Relaxed structures: Cm InGa3N4(010) [wurtzite (11-20)] on I4/mmm Ba2ZrS4(001)

2 cells of InGa3N4(010) on 5 of Ba2ZrS4(001), with [001] along [2-10]; the film is strained by +4.0% and −2.4% in the plane and −0.1% along its normal. The learned potential PET-MAD placed the film on the substrate, for up to three pairs of terminations. DFT then relaxed up to 6 Å on each side of the interface, with the rest of the substrate held and the rest of the film rigid, and the same atoms of each slab alone.

The interface (30 Ba, 84 Ga, 28 In, 112 N, 60 S and 15 Zr atoms), relaxed in r2SCAN+rVV10:
329
Lattice="4.9585 9.917 0 -9.917 4.9585 0 0 0 57.6" pbc="T T F"
S -4.964 4.953 6.535
S -0.006 4.953 6.535
S -4.964 9.911 6.535
S -0.006 9.911 6.535
S 4.952 9.911 6.535
Ba -2.472 2.478 6.969
Ba -7.431 7.436 6.969
Ba -2.472 7.436 6.969
Ba 2.486 7.436 6.969
Ba -2.472 12.395 6.969
S -4.952 2.477 9.109
S 0.006 2.477 9.109
Zr -9.914 4.956 9.073
S -7.437 4.956 9.108
Zr -4.955 4.956 9.073
S -2.478 4.956 9.108
Zr 0.003 4.956 9.073
S -4.952 7.435 9.109
S 0.006 7.435 9.109
S -7.437 9.915 9.108
Zr -4.955 9.915 9.073
S -2.478 9.915 9.108
Zr 0.003 9.915 9.073
S 2.48 9.915 9.108
S -4.952 12.393 9.109
Ba -2.479 2.479 11.344
Ba -7.438 7.438 11.344
Ba -2.479 7.438 11.344
Ba 2.479 7.438 11.344
Ba -2.479 12.396 11.344
S 0 0 11.687
S -4.958 4.958 11.687
S 0 4.958 11.687
S -4.958 9.917 11.687
S 0 9.917 11.687
S -2.479 2.479 14.411
S -7.438 7.438 14.411
S -2.479 7.438 14.411
S 2.479 7.438 14.411
S -2.479 12.396 14.411
Ba 0 0 14.754
Ba -4.958 4.958 14.754
Ba 0 4.958 14.754
Ba -4.958 9.917 14.754
Ba 0 9.917 14.754
S -4.958 2.479 16.99
Zr -2.479 2.479 16.99
S 0 2.479 16.99
S -7.438 4.958 16.99
S -2.479 4.958 16.99
S 2.479 4.958 16.99
Zr -7.438 7.438 16.99
S -4.959 7.438 16.99
Zr -2.479 7.438 16.99
S 0 7.438 16.99
Zr 2.479 7.438 16.99
S -2.479 9.917 16.99
S 2.479 9.917 16.99
S -4.958 12.396 16.99
Zr -2.479 12.396 16.99
Ba 0 0 19.226
Ba -4.958 4.958 19.226
Ba 0 4.958 19.226
Ba -4.958 9.917 19.226
Ba 0 9.917 19.226
S -2.479 2.479 19.569
S -7.438 7.438 19.569
S -2.479 7.438 19.569
S 2.479 7.438 19.569
S -2.479 12.396 19.569
S 0 0 22.292
S -4.958 4.958 22.292
S 0 4.958 22.292
S -4.958 9.917 22.292
S 0 9.917 22.292
Ba -2.479 2.479 22.635
Ba -7.438 7.438 22.635
Ba -2.479 7.438 22.635
Ba 2.479 7.438 22.635
Ba -2.479 12.396 22.635
S 2.465 4.978 24.744
S -4.942 7.46 24.675
S -2.51 9.892 24.739
S -0.001 2.429 24.829
S -7.395 4.928 24.838
Zr -4.903 4.989 24.825
Zr -4.936 9.93 24.761
Zr -4.926 14.82 24.818
S -4.887 2.533 24.892
Zr 0.006 4.924 24.864
S -4.975 12.369 24.876
S -2.437 4.937 25
Zr -0.021 9.967 24.981
S -0.053 7.413 25.052
S 2.495 9.853 25.056
Ba -7.317 7.442 26.975
Ba 2.338 7.187 27.081
Ba -2.672 7.67 27.139
Ba -2.027 2.291 27.302
S -4.881 5.429 27.405
S -5.165 9.652 27.351
S -0.465 10.21 27.352
Ba -2.086 12.834 27.411
S -4.733 14.627 27.434
S 0.333 4.591 27.59
N -2.126 4.269 29.528
In -8.73 5.574 29.637
In -5.827 10.468 29.585
N -6.998 6.825 29.678
N -0.605 1.693 29.798
Ga -0.34 3.563 29.824
Ga -5.43 5.75 29.784
N 2.23 6.503 29.795
N 0.738 9.15 29.755
N -4.207 11.807 29.816
N -5.39 3.821 29.912
N -2.611 8.804 29.884
Ga -3.614 3.325 30.124
Ga -0.826 8.222 30.086
Ga -2.793 10.671 30.137
Ga 2.288 8.296 30.257
In -2.268 5.558 31.22
Ga -7.166 7.931 31.249
N -5.634 9.141 31.235
N 0.909 3.982 31.328
N -8.162 4.285 31.28
Ga 1.144 5.917 31.327
N -4.254 6.406 31.295
Ga -3.867 8.293 31.349
In 0.268 10.517 31.317
Ga -1.425 1.097 31.396
N -0.62 6.87 31.394
Ga -4.594 12.901 31.364
N -3.183 2.017 31.453
Ga -6.413 3.412 31.452
N 3.519 8.982 31.495
N -1.669 11.392 31.499
N -1.93 4.297 32.936
In -5.966 10.412 32.924
N -0.466 1.562 33.044
Ga -0.127 3.478 32.996
N -5.301 3.966 33.045
In -8.469 5.527 32.971
Ga -5.183 5.958 32.998
N 2.037 6.466 33.016
N -6.902 6.966 32.979
Ga -0.926 7.983 33.024
N -2.807 8.857 33.006
N 0.573 9.199 32.982
N -4.407 11.865 33.028
Ga -3.437 3.09 33.063
Ga 2.37 8.392 33.075
Ga -2.697 10.858 33.076
Ga -1.445 0.999 34.63
N -3.175 1.988 34.63
Ga -6.312 3.438 34.63
N 0.927 3.956 34.63
N -8.109 4.237 34.63
In -2.258 5.515 34.63
Ga 1.034 5.957 34.63
N -4.191 6.477 34.629
N -0.696 6.947 34.63
Ga -7.143 8.003 34.63
Ga -3.833 8.397 34.63
N 3.406 8.914 34.63
N -5.63 9.196 34.63
In 0.221 10.474 34.63
N -1.712 11.435 34.629
Ga -4.664 12.962 34.63
N -0.473 1.518 36.26
Ga -3.425 3.045 36.26
Ga -0.114 3.438 36.26
N -5.271 3.956 36.26
N -1.911 4.237 36.261
In -8.456 5.515 36.261
Ga -5.164 5.957 36.26
N 2.007 6.477 36.26
N -6.894 6.947 36.26
Ga -0.945 8.003 36.26
Ga 2.365 8.397 36.26
N -2.792 8.914 36.26
N 0.568 9.196 36.261
In -5.977 10.474 36.261
Ga -2.685 10.916 36.26
N -4.415 11.905 36.26
Ga -1.445 0.999 37.89
N -3.175 1.988 37.891
Ga -6.312 3.438 37.89
N 0.927 3.956 37.89
N -8.109 4.237 37.891
In -2.258 5.515 37.891
Ga 1.034 5.957 37.89
N -4.191 6.477 37.89
N -0.696 6.947 37.891
Ga -7.143 8.003 37.891
Ga -3.833 8.397 37.89
N 3.406 8.914 37.89
N -5.63 9.196 37.891
In 0.221 10.474 37.891
N -1.712 11.435 37.89
Ga -4.664 12.962 37.891
N -0.473 1.518 39.521
Ga -3.425 3.045 39.521
Ga -0.114 3.438 39.521
N -5.271 3.956 39.521
N -1.911 4.237 39.521
In -8.456 5.515 39.522
Ga -5.164 5.957 39.521
N 2.007 6.477 39.521
N -6.894 6.947 39.521
Ga -0.945 8.003 39.521
Ga 2.365 8.397 39.521
N -2.792 8.914 39.521
N 0.568 9.196 39.521
In -5.977 10.474 39.522
Ga -2.685 10.916 39.521
N -4.415 11.905 39.521
Ga -1.445 0.999 41.151
N -3.175 1.988 41.151
Ga -6.312 3.438 41.151
N 0.927 3.956 41.151
N -8.109 4.237 41.152
In -2.258 5.515 41.152
Ga 1.034 5.957 41.151
N -4.191 6.477 41.151
N -0.696 6.947 41.151
Ga -7.143 8.003 41.151
Ga -3.833 8.397 41.151
N 3.406 8.914 41.151
N -5.63 9.196 41.152
In 0.221 10.474 41.152
N -1.712 11.435 41.151
Ga -4.664 12.962 41.151
N -0.473 1.518 42.781
Ga -3.425 3.045 42.782
Ga -0.114 3.438 42.782
N -5.271 3.956 42.781
N -1.911 4.237 42.782
In -8.456 5.515 42.782
Ga -5.164 5.957 42.782
N 2.007 6.477 42.781
N -6.894 6.947 42.782
Ga -0.945 8.003 42.782
Ga 2.365 8.397 42.782
N -2.792 8.914 42.781
N 0.568 9.196 42.782
In -5.977 10.474 42.782
Ga -2.685 10.916 42.782
N -4.415 11.905 42.782
Ga -1.445 0.999 44.412
N -3.175 1.988 44.412
Ga -6.312 3.438 44.412
N 0.927 3.956 44.412
N -8.109 4.237 44.413
In -2.258 5.515 44.413
Ga 1.034 5.957 44.412
N -4.191 6.477 44.412
N -0.696 6.947 44.412
Ga -7.143 8.003 44.412
Ga -3.833 8.397 44.412
N 3.406 8.914 44.412
N -5.63 9.196 44.413
In 0.221 10.474 44.413
N -1.712 11.435 44.412
Ga -4.664 12.962 44.412
N -0.473 1.518 46.042
Ga -3.425 3.045 46.042
Ga -0.114 3.438 46.042
N -5.271 3.956 46.042
N -1.911 4.237 46.043
In -8.456 5.515 46.043
Ga -5.164 5.957 46.042
N 2.007 6.477 46.042
N -6.894 6.947 46.043
Ga -0.945 8.003 46.042
Ga 2.365 8.397 46.042
N -2.792 8.914 46.042
N 0.568 9.196 46.043
In -5.977 10.474 46.043
Ga -2.685 10.916 46.042
N -4.415 11.905 46.043
Ga -1.442 0.991 47.626
Ga -6.334 3.431 47.634
N 0.92 3.958 47.638
Ga 1.037 5.949 47.626
Ga -3.854 8.389 47.634
N 3.4 8.917 47.638
N -3.173 1.986 47.676
N -8.115 4.271 47.716
In -2.257 5.498 47.699
N -4.194 6.46 47.657
N -0.694 6.944 47.676
Ga -7.137 8.015 47.651
N -5.636 9.229 47.716
In 0.222 10.457 47.699
N -1.714 11.418 47.657
Ga -4.658 12.973 47.651
N -0.432 1.533 49.238
N 2.047 6.492 49.238
Ga -0.12 3.433 49.287
N -5.288 3.925 49.302
Ga -5.145 5.905 49.315
N -6.853 6.941 49.29
Ga 2.36 8.391 49.287
N -2.809 8.884 49.302
Ga -2.665 10.864 49.315
N -4.373 11.9 49.29
Ga -3.409 3.008 49.356
N -1.922 4.234 49.398
In -8.422 5.552 49.42
Ga -0.93 7.967 49.356
N 0.558 9.192 49.398
In -5.942 10.511 49.42
Ga -1.597 0.863 50.608
Ga -6.585 3.316 50.64
Ga 0.883 5.821 50.608
Ga -4.105 8.274 50.64
Ga -7.155 8.242 50.68
Ga -4.675 13.201 50.68
N 1.034 3.966 50.751
N 3.513 8.924 50.751
N -3.083 1.912 50.927
In -2.28 5.658 50.931
N -4.171 6.431 50.885
N -0.604 6.87 50.927
In 0.2 10.617 50.931
N -1.692 11.39 50.885
N -8.11 4.269 51.079
N -5.631 9.228 51.079

The strained slab of Cm InGa3N4(010) [wurtzite (11-20)] alone (84 Ga, 28 In and 112 N atoms), relaxed in r2SCAN+rVV10:
224
Lattice="4.9585 9.917 0 -9.917 4.9585 0 0 0 34.56" pbc="T T F"
N -1.916 4.272 6.537
N 0.563 9.231 6.537
N -0.457 1.485 6.743
In -8.49 5.646 6.662
N 2.023 6.443 6.743
N -6.821 6.868 6.698
In -6.01 10.605 6.662
N -4.342 11.827 6.698
Ga -3.44 3.288 6.936
N -5.169 3.975 6.867
Ga -0.961 8.247 6.936
N -2.69 8.934 6.867
Ga -0.389 3.324 6.983
Ga -5.331 5.828 7.015
Ga 2.09 8.283 6.983
Ga -2.852 10.786 7.015
N -8.126 4.236 8.212
In -2.229 5.559 8.195
N -5.647 9.195 8.212
In 0.251 10.517 8.195
Ga -1.425 0.951 8.307
N -3.135 1.983 8.328
Ga -6.325 3.436 8.326
N 0.915 3.933 8.322
Ga 1.055 5.909 8.307
N -0.655 6.942 8.328
Ga -7.137 7.97 8.261
Ga -3.846 8.395 8.326
N 3.394 8.891 8.322
Ga -4.658 12.929 8.261
N -4.153 6.495 8.378
N -1.673 11.454 8.378
N -1.915 4.273 9.9
In -8.457 5.5 9.909
N -6.894 6.947 9.946
N 0.564 9.232 9.9
In -5.978 10.459 9.909
N -4.415 11.905 9.946
N -0.473 1.505 9.966
Ga -3.418 3.06 9.963
Ga -0.135 3.432 9.98
N -5.281 3.962 9.981
Ga -5.163 5.953 9.989
N 2.006 6.463 9.966
Ga -0.939 8.018 9.963
Ga 2.344 8.391 9.98
N -2.802 8.92 9.981
Ga -2.684 10.912 9.989
Ga -1.446 1.002 11.573
N -3.176 1.991 11.573
Ga -6.313 3.442 11.573
N 0.926 3.959 11.573
N -8.11 4.24 11.573
In -2.26 5.518 11.574
Ga 1.033 5.96 11.573
N -4.193 6.48 11.573
N -0.697 6.95 11.573
Ga -7.145 8.006 11.573
Ga -3.834 8.4 11.573
N 3.405 8.917 11.573
N -5.631 9.199 11.573
In 0.22 10.477 11.574
N -1.713 11.438 11.573
Ga -4.665 12.965 11.573
N -0.474 1.521 13.203
Ga -3.426 3.048 13.204
Ga -0.115 3.441 13.203
N -5.272 3.959 13.203
N -1.912 4.24 13.204
In -8.458 5.518 13.204
Ga -5.165 5.96 13.203
N 2.006 6.48 13.203
N -6.895 6.95 13.204
Ga -0.947 8.006 13.204
Ga 2.364 8.4 13.203
N -2.793 8.917 13.203
N 0.567 9.199 13.204
In -5.978 10.477 13.204
Ga -2.686 10.919 13.203
N -4.416 11.908 13.204
Ga -1.446 1.002 14.834
N -3.176 1.991 14.834
Ga -6.313 3.442 14.834
N 0.926 3.959 14.834
N -8.11 4.24 14.834
In -2.26 5.518 14.835
Ga 1.033 5.96 14.834
N -4.193 6.48 14.833
N -0.697 6.95 14.834
Ga -7.145 8.006 14.834
Ga -3.834 8.4 14.834
N 3.405 8.917 14.834
N -5.631 9.199 14.834
In 0.22 10.477 14.835
N -1.713 11.438 14.833
Ga -4.665 12.965 14.834
N -0.474 1.521 16.464
Ga -3.426 3.048 16.464
Ga -0.115 3.441 16.464
N -5.272 3.959 16.464
N -1.912 4.24 16.465
In -8.458 5.518 16.465
Ga -5.165 5.96 16.464
N 2.006 6.48 16.464
N -6.895 6.95 16.465
Ga -0.947 8.006 16.464
Ga 2.364 8.4 16.464
N -2.793 8.917 16.464
N 0.567 9.199 16.465
In -5.978 10.477 16.465
Ga -2.686 10.919 16.464
N -4.416 11.908 16.465
Ga -1.446 1.002 18.094
N -3.176 1.991 18.095
Ga -6.313 3.442 18.095
N 0.926 3.959 18.094
N -8.11 4.24 18.095
In -2.26 5.518 18.095
Ga 1.033 5.96 18.094
N -4.193 6.48 18.094
N -0.697 6.95 18.095
Ga -7.145 8.006 18.095
Ga -3.834 8.4 18.095
N 3.405 8.917 18.094
N -5.631 9.199 18.095
In 0.22 10.477 18.095
N -1.713 11.438 18.094
Ga -4.665 12.965 18.095
N -0.474 1.521 19.725
Ga -3.426 3.048 19.725
Ga -0.115 3.441 19.725
N -5.272 3.959 19.725
N -1.912 4.24 19.725
In -8.458 5.518 19.726
Ga -5.165 5.96 19.725
N 2.006 6.48 19.725
N -6.895 6.95 19.725
Ga -0.947 8.006 19.725
Ga 2.364 8.4 19.725
N -2.793 8.917 19.725
N 0.567 9.199 19.725
In -5.978 10.477 19.726
Ga -2.686 10.919 19.725
N -4.416 11.908 19.725
Ga -1.446 1.002 21.355
N -3.176 1.991 21.356
Ga -6.313 3.442 21.355
N 0.926 3.959 21.355
N -8.11 4.24 21.356
In -2.26 5.518 21.356
Ga 1.033 5.96 21.355
N -4.193 6.48 21.355
N -0.697 6.95 21.356
Ga -7.145 8.006 21.355
Ga -3.834 8.4 21.355
N 3.405 8.917 21.355
N -5.631 9.199 21.356
In 0.22 10.477 21.356
N -1.713 11.438 21.355
Ga -4.665 12.965 21.355
N -0.474 1.521 22.985
Ga -3.426 3.048 22.986
Ga -0.115 3.441 22.986
N -5.272 3.959 22.985
N -1.912 4.24 22.986
In -8.458 5.518 22.986
Ga -5.165 5.96 22.986
N 2.006 6.48 22.985
N -6.895 6.95 22.986
Ga -0.947 8.006 22.986
Ga 2.364 8.4 22.986
N -2.793 8.917 22.985
N 0.567 9.199 22.986
In -5.978 10.477 22.986
Ga -2.686 10.919 22.986
N -4.416 11.908 22.986
Ga -1.444 0.994 24.569
N -3.175 1.989 24.619
Ga -6.335 3.434 24.578
N 0.919 3.962 24.581
In -2.259 5.502 24.642
Ga 1.035 5.952 24.569
N -4.195 6.463 24.6
N -0.695 6.948 24.619
Ga -7.138 8.018 24.594
Ga -3.856 8.393 24.578
N 3.398 8.92 24.581
In 0.221 10.46 24.642
N -1.715 11.421 24.6
Ga -4.659 12.976 24.594
N -8.117 4.274 24.659
N -5.637 9.233 24.659
N -0.434 1.536 26.181
Ga -0.121 3.436 26.23
N -5.289 3.929 26.245
N 2.046 6.495 26.181
N -6.854 6.945 26.234
Ga 2.358 8.394 26.23
N -2.81 8.887 26.245
N -4.375 11.903 26.234
Ga -3.41 3.011 26.3
N -1.923 4.237 26.341
Ga -5.146 5.908 26.258
Ga -0.931 7.97 26.3
N 0.556 9.196 26.341
Ga -2.667 10.867 26.258
In -8.423 5.555 26.363
In -5.944 10.514 26.363
Ga -1.598 0.866 27.551
Ga -6.586 3.319 27.583
Ga 0.881 5.824 27.551
Ga -7.156 8.246 27.623
Ga -4.106 8.278 27.583
Ga -4.677 13.204 27.623
N 1.033 3.969 27.695
N 3.512 8.928 27.695
N -4.173 6.434 27.828
N -1.693 11.393 27.828
N -3.084 1.915 27.87
In -2.281 5.662 27.874
N -0.605 6.873 27.87
In 0.199 10.62 27.874
N -8.111 4.272 28.022
N -5.632 9.231 28.022
